Relaxed point defects in MgMoN2 (P63/mmc)

Each is one defect in a periodic cell, named by the atoms that it adds and removes. Nearby atoms may have rearranged, and its site needn't be the most stable one. Unless it was free, the lattice is the bulk crystal's, which may come from another functional.

One Mo vacancy (Mg24Mo23N48, charge +1, atomic moments summing to 0.9 μB), loosely relaxed in r2SCAN:
95
Lattice="8.7278 5.039 0 0 10.078 0 0 0 10.5266" pbc="T T T"
Mg 1.473 2.506 0.024
Mg 4.351 2.525 0.007
Mg 2.892 5.049 0
Mg 8.665 5.063 0.031
Mg 4.374 7.55 0.003
Mg 7.258 12.636 0.011
Mg 7.243 7.488 0.091
N 2.874 3.359 1.343
N 7.133 5.803 1.312
N 1.446 5.917 1.33
N 2.931 8.376 1.323
N 5.83 8.398 1.341
N 1.531 10.873 1.326
N 4.384 10.932 1.338
N 7.278 10.964 1.329
N 5.793 3.362 1.359
N 4.339 5.869 1.354
N 0.001 8.46 1.354
N 8.714 8.268 1.87
N 0.89 1.054 2.56
Mo 4.341 4.188 2.638
Mo 1.52 4.294 2.64
Mo 7.237 4.27 2.634
Mo 2.916 6.721 2.632
Mo 5.82 6.675 2.637
Mo 0.004 6.768 2.639
Mo 1.567 9.219 2.614
Mo 4.382 9.239 2.633
Mo 7.202 9.36 2.644
Mo 2.953 11.697 2.635
Mo 5.823 11.79 2.638
N 8.719 8.295 3.477
N 2.863 3.338 3.94
N 5.795 3.361 3.922
N 1.453 5.919 3.945
N 4.34 5.874 3.918
N 2.931 8.411 3.929
N 5.825 8.4 3.927
N 0.004 8.487 3.921
N 4.381 10.911 3.936
N 7.273 10.966 3.948
N 7.134 5.812 3.965
Mg 7.249 7.496 5.172
Mg 4.351 2.52 5.263
Mg 1.459 2.562 5.256
Mg 5.763 5.025 5.28
Mg 8.608 5.037 5.255
Mg 2.896 5.055 5.269
Mg 1.447 7.603 5.264
Mg 4.375 7.552 5.259
Mg 2.984 10.05 5.298
Mg 5.832 10.076 5.275
Mg 8.719 10.183 5.288
Mg 7.254 12.633 5.258
N 0.005 1.694 6.557
N 2.891 1.677 6.591
N 1.425 4.21 6.587
N 4.34 4.2 6.611
N 7.248 4.202 6.62
N 2.9 6.732 6.605
N 5.808 6.726 6.613
N 4.377 9.236 6.614
N 7.292 9.229 6.581
N 1.446 9.275 6.587
N 5.812 11.765 6.609
N 8.719 11.792 6.61
Mo 1.444 0.851 7.896
Mo 2.89 3.362 7.896
Mo 5.802 3.364 7.899
Mo 1.443 5.897 7.897
Mo 4.352 5.888 7.897
Mo 7.258 5.888 7.895
Mo 2.905 8.407 7.893
Mo 5.824 8.397 7.898
Mo 8.718 8.405 7.894
Mo 4.362 10.923 7.896
Mo 7.268 10.928 7.898
Mo 8.717 13.461 7.894
N 2.901 1.679 9.19
N 1.423 4.199 9.212
N 4.34 4.2 9.186
N 7.258 4.207 9.181
N 2.9 6.729 9.186
N 5.81 6.723 9.182
N 8.72 6.742 9.211
N 4.372 9.238 9.183
N 7.294 9.227 9.213
N 1.447 9.26 9.188
N 5.813 11.765 9.189
N 8.719 11.792 9.183
Mg 5.769 5.023 10.516
Mg 1.447 7.594 10.522
Mg 2.951 10.054 10.505
Mg 5.83 10.076 10.522
Mg 8.721 10.182 10.503

One Mo vacancy (Mg46Mo45N92, charge -4), loosely relaxed in r2SCAN:
183
Lattice="10.1824 7.5585 0 -1.4546 7.5585 10.5266 7.2732 -2.5195 10.5266" pbc="T T T"
Mg 10.179 7.611 0.155
N 1.571 0.768 1.332
N 5.806 3.35 1.334
N 7.232 5.85 1.336
Mo 2.896 1.633 2.633
Mo 4.337 4.187 2.631
Mo 7.256 4.191 2.631
Mo 8.688 6.745 2.63
Mo 11.669 6.745 2.631
N 1.572 0.768 3.932
N 4.402 0.825 3.928
N 2.894 3.352 3.921
N 5.806 3.35 3.929
N 4.335 5.871 3.93
N 7.232 5.851 3.924
N 10.179 5.885 3.918
N 8.603 8.328 3.931
Mg 1.403 2.49 5.11
Mg 10.178 7.612 5.108
Mg 8.771 10.051 5.108
Mg 4.338 2.51 5.242
Mg 2.884 5.022 5.24
Mg 5.8 5.031 5.248
Mg 8.726 5.062 5.236
Mg 11.633 5.062 5.237
Mg 7.246 7.547 5.249
Mg 2.929 -0.012 5.255
Mg 7.266 2.527 5.257
N 4.37 -0.843 6.609
N 2.908 1.683 6.601
N 5.818 1.68 6.607
N 8.724 1.682 6.605
N 1.455 4.199 6.601
N 4.359 4.198 6.598
N 7.271 4.203 6.598
N 10.18 4.203 6.596
N 2.906 6.719 6.6
N 5.809 6.718 6.599
N 8.728 6.719 6.596
N 11.632 6.718 6.598
N 7.27 9.246 6.597
N 10.18 9.241 6.575
N 8.721 11.76 6.602
Mo 4.363 0.839 7.903
Mo 7.271 0.844 7.916
Mo 2.906 3.358 7.888
Mo 5.815 3.36 7.893
Mo 8.724 3.364 7.891
Mo 11.631 3.362 7.893
Mo 1.453 5.881 7.896
Mo 4.358 5.879 7.892
Mo 7.269 5.884 7.891
Mo 10.18 5.885 7.884
Mo 13.089 5.88 7.894
Mo 2.907 8.402 7.895
Mo 5.817 8.402 7.892
Mo 8.724 8.401 7.872
Mo 11.636 8.399 7.875
Mo 7.271 10.921 7.888
Mo 10.18 10.922 7.876
N 7.271 -0.837 9.217
N 5.813 1.68 9.191
N 8.729 1.682 9.19
N 1.45 4.198 9.184
N 4.361 4.198 9.186
N 7.271 4.208 9.185
N 10.178 4.202 9.185
N 13.082 4.196 9.186
N -0.004 6.718 9.193
N 2.913 6.718 9.188
N 5.816 6.723 9.186
N 8.727 6.726 9.181
N 11.634 6.723 9.182
N 14.542 6.723 9.192
N 4.362 9.242 9.189
N 7.274 9.243 9.182
N 10.18 9.242 9.17
N 13.086 9.238 9.186
N 5.817 11.759 9.187
N 8.727 11.759 9.186
Mg 4.378 2.504 10.548
Mg 7.27 2.543 10.536
Mg 10.158 2.504 10.549
Mg 13.074 2.513 10.539
Mg 2.916 5.031 10.535
Mg 5.819 5.046 10.532
Mg 11.623 5.036 10.534
Mg 14.519 5.026 10.537
Mg 8.726 5.05 10.53
Mg 1.473 7.546 10.538
Mg 4.369 7.562 10.535
Mg 7.277 7.571 10.525
Mg 10.188 7.568 10.524
Mg 13.108 7.554 10.546
Mg 5.814 10.087 10.533
Mg 8.73 10.092 10.527
Mg 11.641 10.082 10.53
Mg 7.273 12.62 10.548
Mg 10.178 12.618 10.547
Mg 2.883 10.072 10.552
Mg 5.861 -0.029 10.681
Mg 8.675 -0.029 10.682
N 10.166 0.833 11.869
N 7.268 0.978 11.858
N 2.921 3.355 11.86
N 5.816 3.402 11.862
N 8.725 3.403 11.862
N 11.608 3.351 11.858
N 15.875 5.806 11.856
N 1.488 5.852 11.864
N 4.382 5.883 11.86
N 7.276 5.906 11.857
N 10.17 5.894 11.858
N 13.045 5.865 11.862
N 2.946 8.384 11.865
N 5.83 8.406 11.86
N 8.731 8.412 11.858
N 11.636 8.403 11.858
N 14.55 8.393 11.87
N 7.27 10.922 11.859
N 10.186 10.921 11.86
N 8.725 13.443 11.869
Mo 5.857 1.695 13.159
Mo 8.679 1.693 13.159
Mo 4.375 4.207 13.159
Mo 7.272 4.234 13.159
Mo 10.167 4.209 13.157
Mo 13.055 4.182 13.157
Mo 2.936 6.706 13.16
Mo 5.829 6.731 13.16
Mo 8.725 6.736 13.158
Mo 11.623 6.721 13.156
Mo 14.55 6.673 13.157
Mo 4.37 9.235 13.159
Mo 7.277 9.249 13.158
Mo 10.186 9.246 13.156
Mo 13.105 9.234 13.157
Mo 8.727 11.771 13.157
Mo 11.651 11.753 13.157
N 13.045 5.865 14.45
N 14.55 8.394 14.445
N 7.269 0.979 14.46
N 5.816 3.403 14.456
N 8.725 3.403 14.455
N 4.382 5.884 14.46
N 7.275 5.906 14.461
N 10.169 5.893 14.455
N 5.829 8.406 14.458
N 8.729 8.411 14.456
N 11.636 8.402 14.453
N 7.269 10.922 14.455
N 10.185 10.922 14.453
N 13.103 10.914 14.455
N 11.671 13.411 14.452
Mg 7.269 2.543 15.784
Mg 5.819 5.048 15.793
Mg 8.724 5.049 15.787
Mg 11.623 5.035 15.776
Mg 4.37 7.561 15.791
Mg 7.273 7.569 15.794
Mg 10.186 7.566 15.783
Mg 13.109 7.554 15.763
Mg 8.727 10.092 15.781
Mg 11.642 10.083 15.777
Mg 14.563 10.065 15.768
Mg 13.101 12.592 15.783
N 7.271 4.21 17.137
N 5.818 6.722 17.148
N 8.724 6.723 17.134
N 11.636 6.722 17.125
N 10.179 9.241 17.127
N 13.089 9.239 17.124
N 11.633 11.758 17.126
N 14.546 11.76 17.135
Mo 4.36 5.88 18.444
Mo 7.271 5.883 18.445
Mo 8.723 8.401 18.429
Mo 11.635 8.398 18.42
Mo 13.089 10.918 18.42
Mo 15.999 10.923 18.43
N 8.727 6.725 19.719
N 10.178 9.239 19.716
N 14.545 11.756 19.718

One Mo vacancy (Mg46Mo45N92, charge -2, atomic moments summing to 1.7 μB), relaxed in r2SCAN:
183
Lattice="10.1824 7.5585 0 -1.4546 7.5585 10.5266 7.2732 -2.5195 10.5266" pbc="T T T"
Mg 10.183 7.607 0.115
N 1.584 0.766 1.328
N 5.805 3.353 1.337
N 7.241 5.856 1.344
Mo 2.901 1.621 2.633
Mo 4.336 4.187 2.632
Mo 7.26 4.192 2.631
Mo 8.678 6.754 2.631
Mo 11.686 6.752 2.632
N 1.584 0.766 3.937
N 4.4 0.83 3.921
N 2.88 3.346 3.913
N 5.805 3.353 3.926
N 4.34 5.87 3.928
N 7.24 5.856 3.918
N 10.182 5.908 3.911
N 8.6 8.326 3.936
Mg 10.183 7.608 5.148
Mg 8.769 10.057 5.15
Mg 1.413 2.496 5.151
Mg 8.73 5.061 5.248
Mg 11.636 5.06 5.249
Mg 2.937 -0.013 5.274
Mg 4.345 2.514 5.252
Mg 7.271 2.528 5.262
Mg 2.891 5.027 5.252
Mg 5.804 5.032 5.257
Mg 7.247 7.548 5.269
N 4.374 -0.842 6.608
N 2.911 1.685 6.603
N 5.821 1.682 6.605
N 8.727 1.685 6.605
N 1.458 4.201 6.602
N 4.36 4.199 6.598
N 7.274 4.205 6.598
N 10.183 4.206 6.597
N 2.908 6.722 6.601
N 5.812 6.72 6.6
N 8.731 6.722 6.598
N 11.636 6.721 6.6
N 7.274 9.247 6.6
N 10.184 9.243 6.578
N 8.726 11.761 6.604
Mo 4.367 0.842 7.9
Mo 7.273 0.845 7.911
Mo 2.908 3.361 7.891
Mo 5.817 3.362 7.893
Mo 8.728 3.365 7.892
Mo 11.635 3.364 7.893
Mo 1.455 5.882 7.896
Mo 4.362 5.882 7.892
Mo 7.274 5.885 7.891
Mo 10.183 5.887 7.888
Mo 13.092 5.883 7.895
Mo 2.91 8.405 7.896
Mo 5.819 8.406 7.892
Mo 8.73 8.405 7.878
Mo 11.639 8.402 7.881
Mo 7.276 10.923 7.891
Mo 10.184 10.923 7.882
N 7.275 -0.835 9.215
N 5.817 1.683 9.189
N 8.731 1.684 9.188
N 1.454 4.201 9.187
N 4.366 4.2 9.186
N 7.274 4.211 9.184
N 10.18 4.204 9.185
N 13.084 4.198 9.186
N -0.001 6.721 9.191
N 2.917 6.719 9.187
N 5.821 6.725 9.185
N 8.73 6.729 9.182
N 11.637 6.725 9.185
N 14.546 6.725 9.19
N 4.365 9.244 9.189
N 7.277 9.245 9.184
N 10.184 9.244 9.175
N 13.092 9.24 9.188
N 5.82 11.762 9.188
N 8.731 11.763 9.188
Mg 4.379 2.508 10.538
Mg 10.164 2.509 10.538
Mg 13.077 2.513 10.531
Mg 7.273 2.551 10.518
Mg 2.921 5.032 10.529
Mg 11.625 5.038 10.528
Mg 14.519 5.027 10.518
Mg 5.822 5.051 10.526
Mg 8.729 5.055 10.525
Mg 1.481 7.545 10.519
Mg 4.375 7.564 10.528
Mg 7.28 7.573 10.523
Mg 10.19 7.571 10.522
Mg 13.108 7.557 10.537
Mg 2.89 10.075 10.54
Mg 5.819 10.089 10.528
Mg 8.733 10.092 10.524
Mg 11.643 10.083 10.526
Mg 7.277 12.618 10.539
Mg 10.181 12.617 10.538
Mg 5.859 -0.022 10.641
Mg 8.686 -0.023 10.642
N 10.153 0.826 11.878
N 7.273 0.989 11.854
N 2.925 3.353 11.863
N 5.817 3.398 11.87
N 8.73 3.4 11.87
N 11.613 3.351 11.861
N 15.872 5.806 11.852
N 1.487 5.856 11.871
N 4.381 5.885 11.862
N 7.278 5.904 11.859
N 10.176 5.895 11.862
N 13.054 5.87 11.87
N 2.944 8.389 11.871
N 5.832 8.41 11.863
N 8.735 8.414 11.861
N 11.645 8.405 11.862
N 14.571 8.386 11.878
N 7.275 10.93 11.863
N 10.188 10.928 11.863
N 8.728 13.466 11.878
Mo 5.874 1.705 13.159
Mo 8.67 1.705 13.159
Mo 4.372 4.211 13.159
Mo 7.275 4.235 13.159
Mo 10.177 4.213 13.158
Mo 13.06 4.184 13.157
Mo 2.938 6.71 13.16
Mo 5.83 6.733 13.159
Mo 8.728 6.737 13.158
Mo 11.626 6.727 13.157
Mo 14.552 6.661 13.157
Mo 4.375 9.24 13.159
Mo 10.189 9.25 13.157
Mo 13.113 9.231 13.157
Mo 7.282 9.252 13.158
Mo 11.653 11.748 13.158
Mo 8.73 11.781 13.157
N 5.817 3.399 14.448
N 8.73 3.4 14.448
N 13.054 5.87 14.445
N 14.571 8.386 14.438
N 11.669 13.414 14.446
N 7.273 0.99 14.465
N 4.381 5.886 14.458
N 7.277 5.905 14.458
N 10.175 5.895 14.453
N 5.831 8.409 14.455
N 8.734 8.414 14.453
N 11.645 8.405 14.452
N 7.274 10.93 14.452
N 10.187 10.929 14.451
N 13.108 10.911 14.453
Mg 7.273 2.551 15.802
Mg 11.625 5.037 15.785
Mg 5.822 5.052 15.797
Mg 8.728 5.055 15.792
Mg 4.376 7.562 15.795
Mg 7.278 7.571 15.796
Mg 10.188 7.569 15.788
Mg 13.109 7.558 15.775
Mg 8.73 10.092 15.786
Mg 11.644 10.084 15.785
Mg 14.563 10.068 15.779
Mg 13.105 12.592 15.79
N 7.274 4.213 17.136
N 5.822 6.724 17.146
N 8.728 6.726 17.134
N 11.639 6.724 17.126
N 10.182 9.243 17.128
N 13.095 9.241 17.125
N 11.638 11.761 17.127
N 14.551 11.762 17.134
Mo 4.366 5.883 18.44
Mo 7.274 5.885 18.44
Mo 8.726 8.403 18.427
Mo 11.638 8.403 18.421
Mo 13.094 10.921 18.421
Mo 16.001 10.924 18.428
N 8.729 6.727 19.716
N 10.179 9.241 19.716
N 14.549 11.759 19.717

One Mo vacancy (Mg24Mo23N48), loosely relaxed in HSE06:
95
Lattice="8.7278 5.039 0 0 10.078 0 0 0 10.5266" pbc="T T T"
Mg 1.413 2.497 0.071
Mg 8.726 5.086 0.071
Mg 7.312 7.536 0.075
N 0.005 3.54 1.332
N 7.121 5.785 1.333
N 1.613 10.827 1.321
N 2.849 3.328 1.374
N 5.77 3.337 1.365
N 1.447 5.932 1.363
N 4.324 5.861 1.366
N 2.946 8.382 1.361
N 5.874 8.365 1.372
N 4.397 10.892 1.36
N 7.269 10.959 1.365
N 8.724 13.506 1.373
Mo 4.304 4.174 2.629
Mo 7.189 4.238 2.626
Mo 1.379 4.252 2.626
Mo 5.813 6.635 2.634
Mo 2.904 6.725 2.63
Mo 4.413 9.209 2.629
Mo 1.534 9.283 2.628
Mo 7.342 9.284 2.634
Mo 2.91 11.666 2.628
Mo 5.811 11.753 2.63
Mo 8.719 11.822 2.629
N 2.848 3.327 3.884
N 5.769 3.336 3.896
N 7.117 5.791 3.927
N 1.447 5.932 3.897
N 4.324 5.862 3.892
N 2.947 8.382 3.898
N 5.874 8.365 3.891
N 8.727 8.579 3.928
N 1.614 10.826 3.936
N 4.397 10.892 3.899
N 7.269 10.958 3.893
N 8.724 13.506 3.884
Mg 1.412 2.498 5.186
Mg 8.724 5.086 5.187
Mg 7.311 7.536 5.188
Mg 4.337 2.505 5.267
Mg 2.88 5.028 5.264
Mg 5.78 5.017 5.295
Mg 0 5.083 5.296
Mg 4.388 7.544 5.268
Mg 1.452 7.589 5.267
Mg 2.947 10.056 5.299
Mg 5.842 10.063 5.268
Mg 7.268 12.628 5.264
N 2.906 1.68 6.619
N 1.453 4.199 6.619
N 4.349 4.194 6.613
N 7.272 4.201 6.619
N 2.909 6.719 6.61
N 5.82 6.718 6.62
N 8.726 6.72 6.606
N 1.453 9.241 6.619
N 4.378 9.23 6.615
N 7.274 9.237 6.62
N 5.819 11.757 6.61
N 8.725 11.774 6.613
Mo 1.452 0.84 7.893
Mo 2.9 3.356 7.892
Mo 5.812 3.356 7.892
Mo 1.454 5.885 7.892
Mo 4.357 5.88 7.894
Mo 7.27 5.878 7.893
Mo 2.91 8.394 7.893
Mo 5.824 8.394 7.894
Mo 8.727 8.402 7.893
Mo 4.368 10.92 7.893
Mo 7.269 10.923 7.894
Mo 8.725 13.447 7.892
N 2.905 1.68 9.166
N 1.454 4.2 9.167
N 4.349 4.192 9.172
N 7.272 4.2 9.167
N 2.907 6.719 9.176
N 5.821 6.718 9.168
N 8.727 6.72 9.18
N 1.453 9.241 9.166
N 4.376 9.231 9.172
N 7.274 9.237 9.168
N 5.817 11.759 9.176
N 8.726 11.775 9.172
Mg 4.337 2.505 10.518
Mg 2.882 5.029 10.521
Mg 5.78 5.018 10.491
Mg 4.389 7.544 10.521
Mg 1.453 7.59 10.518
Mg 2.948 10.056 10.487
Mg 5.843 10.063 10.52
Mg 8.727 10.122 10.49
Mg 7.268 12.626 10.521

One Mo vacancy (Mg24Mo23N48, charge -1, atomic moments summing to 0.9 μB), loosely relaxed in HSE06:
95
Lattice="8.7278 5.039 0 0 10.078 0 0 0 10.5266" pbc="T T T"
Mg 4.336 2.503 0.002
Mg 2.882 5.03 0.001
Mg 4.389 7.546 0.004
Mg 1.453 7.591 0.004
Mg 5.843 10.062 0.005
Mg 7.269 12.625 0.001
Mg 1.408 2.497 0.096
Mg 8.721 5.089 0.092
Mg 7.313 7.533 0.09
N 7.111 5.792 1.329
N 8.716 8.571 1.331
N 1.581 10.835 1.336
N 2.865 3.348 1.364
N 5.778 3.336 1.362
N 1.452 5.926 1.359
N 4.325 5.861 1.365
N 2.952 8.382 1.355
N 5.876 8.362 1.369
N 4.401 10.891 1.352
N 7.273 10.961 1.364
N 8.714 13.494 1.368
Mo 1.413 4.235 2.629
Mo 4.317 4.176 2.629
Mo 7.206 4.223 2.628
Mo 5.817 6.628 2.631
Mo 2.903 6.723 2.629
Mo -0.001 6.778 2.629
Mo 4.416 9.211 2.63
Mo 1.533 9.292 2.629
Mo 7.36 9.283 2.631
Mo 2.908 11.691 2.629
Mo 5.813 11.754 2.63
N 2.865 3.347 3.895
N 5.778 3.335 3.898
N 7.11 5.795 3.93
N 1.452 5.926 3.901
N 4.326 5.861 3.893
N 2.953 8.381 3.904
N 5.876 8.361 3.891
N 8.713 8.57 3.928
N 1.582 10.834 3.923
N 4.402 10.89 3.906
N 7.274 10.96 3.895
N 8.714 13.494 3.891
Mg 1.408 2.498 5.162
Mg 8.72 5.089 5.166
Mg 7.312 7.533 5.171
Mg 4.336 2.503 5.256
Mg 2.881 5.03 5.258
Mg 5.779 5.017 5.286
Mg 0 5.08 5.283
Mg 4.388 7.547 5.257
Mg 1.453 7.591 5.254
Mg 2.941 10.06 5.278
Mg 5.842 10.062 5.255
Mg 7.269 12.626 5.257
N 2.904 1.679 6.618
N 1.452 4.197 6.618
N 4.349 4.194 6.613
N 7.272 4.201 6.618
N 2.908 6.719 6.611
N 5.819 6.719 6.619
N 8.725 6.72 6.605
N 1.452 9.242 6.618
N 4.375 9.232 6.614
N 7.272 9.237 6.619
N 5.819 11.757 6.611
N 8.726 11.773 6.613
Mo 1.45 0.84 7.893
Mo 2.899 3.355 7.892
Mo 5.812 3.357 7.892
Mo 1.452 5.884 7.893
Mo 4.358 5.881 7.894
Mo 7.269 5.878 7.893
Mo 2.91 8.395 7.893
Mo 5.822 8.395 7.893
Mo 8.725 8.402 7.893
Mo 4.366 10.919 7.893
Mo 7.27 10.921 7.894
Mo 8.725 13.448 7.892
N 2.903 1.68 9.168
N 1.453 4.198 9.167
N 4.349 4.193 9.172
N 7.272 4.2 9.167
N 2.907 6.719 9.175
N 5.819 6.719 9.167
N 8.725 6.72 9.18
N 1.452 9.242 9.167
N 4.374 9.233 9.172
N 7.272 9.237 9.167
N 5.818 11.759 9.175
N 8.726 11.774 9.173
Mg 5.779 5.017 10.5
Mg -0.001 5.08 10.503
Mg 2.941 10.06 10.507

One Mo vacancy (Mg24Mo23N48, charge -2, atomic moments summing to 1.8 μB), relaxed in HSE06:
95
Lattice="8.7278 5.039 0 0 10.078 0 0 0 10.5266" pbc="T T T"
Mg 4.336 2.504 0.012
Mg 2.88 5.026 0.012
Mg 4.387 7.543 0.012
Mg 1.454 7.591 0.013
Mg 5.843 10.065 0.013
Mg 7.27 12.629 0.012
Mg 1.406 2.493 0.113
Mg 8.726 5.094 0.113
Mg 7.318 7.533 0.113
N 7.13 5.798 1.336
N 8.726 8.562 1.335
N 1.593 10.837 1.332
N 2.862 3.338 1.361
N 5.774 3.339 1.357
N 1.45 5.927 1.357
N 4.323 5.857 1.356
N 2.947 8.38 1.354
N 5.859 8.374 1.36
N 4.399 10.894 1.354
N 7.272 10.964 1.356
N 8.722 13.489 1.361
Mo 1.391 4.235 2.63
Mo 4.312 4.174 2.629
Mo 7.209 4.235 2.629
Mo 2.907 6.722 2.63
Mo 5.812 6.651 2.63
Mo 4.41 9.211 2.629
Mo 1.513 9.273 2.629
Mo 7.328 9.276 2.63
Mo 2.907 11.689 2.629
Mo 5.814 11.757 2.63
Mo 8.723 11.815 2.629
N 2.863 3.337 3.898
N 5.775 3.338 3.903
N 7.13 5.798 3.924
N 1.451 5.927 3.903
N 4.324 5.856 3.903
N 2.948 8.379 3.905
N 5.859 8.374 3.898
N 8.726 8.562 3.924
N 1.594 10.837 3.926
N 4.4 10.893 3.905
N 7.273 10.963 3.903
N 8.723 13.489 3.898
Mg 1.406 2.493 5.146
Mg 8.726 5.094 5.146
Mg 7.318 7.533 5.146
Mg 4.336 2.504 5.247
Mg 2.88 5.026 5.247
Mg 4.388 7.543 5.247
Mg 1.454 7.59 5.246
Mg 5.844 10.064 5.247
Mg 7.269 12.629 5.247
Mg 5.784 5.021 5.27
Mg 2.941 10.059 5.269
Mg 8.727 10.117 5.27
N 2.905 1.68 6.619
N 1.453 4.197 6.619
N 4.352 4.194 6.613
N 7.274 4.202 6.619
N 2.908 6.719 6.612
N 5.82 6.72 6.618
N 8.726 6.72 6.606
N 1.452 9.241 6.619
N 4.374 9.232 6.614
N 7.273 9.236 6.618
N 5.818 11.758 6.612
N 8.727 11.771 6.613
Mo 1.453 0.84 7.893
Mo 2.9 3.356 7.893
Mo 5.814 3.358 7.893
Mo 1.453 5.882 7.893
Mo 4.359 5.88 7.893
Mo 7.271 5.88 7.893
Mo 2.909 8.397 7.893
Mo 5.824 8.395 7.893
Mo 8.725 8.4 7.893
Mo 4.365 10.919 7.893
Mo 7.27 10.921 7.893
Mo 8.726 13.447 7.893
N -0.001 1.68 9.18
N 2.905 1.681 9.167
N 1.453 4.197 9.167
N 4.352 4.193 9.172
N 7.273 4.202 9.167
N 2.908 6.719 9.174
N 5.821 6.719 9.167
N 1.452 9.241 9.167
N 4.374 9.232 9.172
N 7.273 9.236 9.167
N 5.818 11.759 9.174
N 8.727 11.772 9.172
Mg 5.784 5.021 10.516
Mg 2.941 10.059 10.517
Mg 8.726 10.117 10.516

One Mo vacancy (Mg24Mo23N48, charge -3, atomic moments summing to 0.9 μB), loosely relaxed in HSE06:
95
Lattice="8.7278 5.039 0 0 10.078 0 0 0 10.5266" pbc="T T T"
Mg 2.879 5.026 0.021
Mg -0.001 5.074 0.004
Mg 4.388 7.546 0.021
Mg 1.453 7.592 0.024
Mg 2.938 10.062 0.006
Mg 5.844 10.064 0.024
Mg 4.336 12.58 0.021
Mg 7.272 12.628 0.02
Mg 1.402 2.49 0.138
Mg 8.721 5.098 0.131
Mg 7.319 7.529 0.132
N 7.124 5.797 1.324
N 2.95 8.38 1.349
N 8.717 8.547 1.335
N 1.572 10.836 1.332
N 4.4 10.898 1.349
N 7.275 10.967 1.349
N 2.881 3.348 1.353
N 5.78 3.337 1.354
N 1.453 5.924 1.35
N 4.325 5.86 1.352
N 5.853 8.375 1.359
N 8.719 13.484 1.359
Mo 1.414 4.219 2.63
Mo 4.323 4.181 2.629
Mo 7.216 4.231 2.63
Mo 2.905 6.721 2.63
Mo 5.813 6.656 2.629
Mo 4.407 9.218 2.629
Mo 1.518 9.283 2.629
Mo 7.337 9.276 2.629
Mo 2.901 11.716 2.629
Mo 5.817 11.754 2.63
Mo 8.727 11.81 2.629
N 2.882 3.347 3.906
N 7.124 5.797 3.935
N 1.454 5.924 3.909
N 4.326 5.859 3.907
N 2.951 8.379 3.911
N 5.853 8.375 3.899
N 8.717 8.547 3.925
N 1.574 10.836 3.926
N 4.401 10.897 3.91
N 7.276 10.967 3.91
N 5.78 13.414 3.906
N 8.72 13.484 3.9
Mg 1.402 2.491 5.122
Mg 8.721 5.098 5.128
Mg 7.319 7.529 5.127
Mg 2.88 5.026 5.238
Mg 4.388 7.546 5.239
Mg 1.453 7.592 5.235
Mg 5.844 10.064 5.236
Mg 4.336 12.581 5.238
Mg 7.272 12.628 5.239
Mg 5.782 5.019 5.263
Mg -0.001 5.074 5.256
Mg 2.938 10.062 5.253
N 2.905 1.68 6.618
N 1.453 4.196 6.618
N 4.352 4.194 6.613
N 7.273 4.2 6.619
N -0.001 6.73 6.613
N 2.908 6.718 6.611
N 5.819 6.721 6.618
N 8.725 6.72 6.606
N 1.452 9.24 6.619
N 4.373 9.234 6.614
N 7.272 9.236 6.618
N 5.818 11.759 6.612
Mo 1.451 0.84 7.893
Mo 2.899 3.355 7.893
Mo 5.813 3.357 7.893
Mo 1.453 5.883 7.893
Mo 4.358 5.881 7.893
Mo 7.269 5.879 7.893
Mo 2.909 8.395 7.893
Mo 5.822 8.396 7.893
Mo 8.725 8.4 7.893
Mo 4.365 10.919 7.893
Mo 7.27 10.921 7.893
Mo 8.726 13.446 7.893
N 2.905 1.68 9.168
N 1.453 4.196 9.168
N 4.352 4.193 9.172
N 7.273 4.2 9.167
N -0.001 6.731 9.173
N 2.908 6.718 9.175
N 5.819 6.72 9.167
N 8.726 6.719 9.179
N 1.452 9.24 9.167
N 4.372 9.234 9.172
N 7.272 9.236 9.167
N 5.818 11.759 9.174
Mg 5.781 5.019 10.523
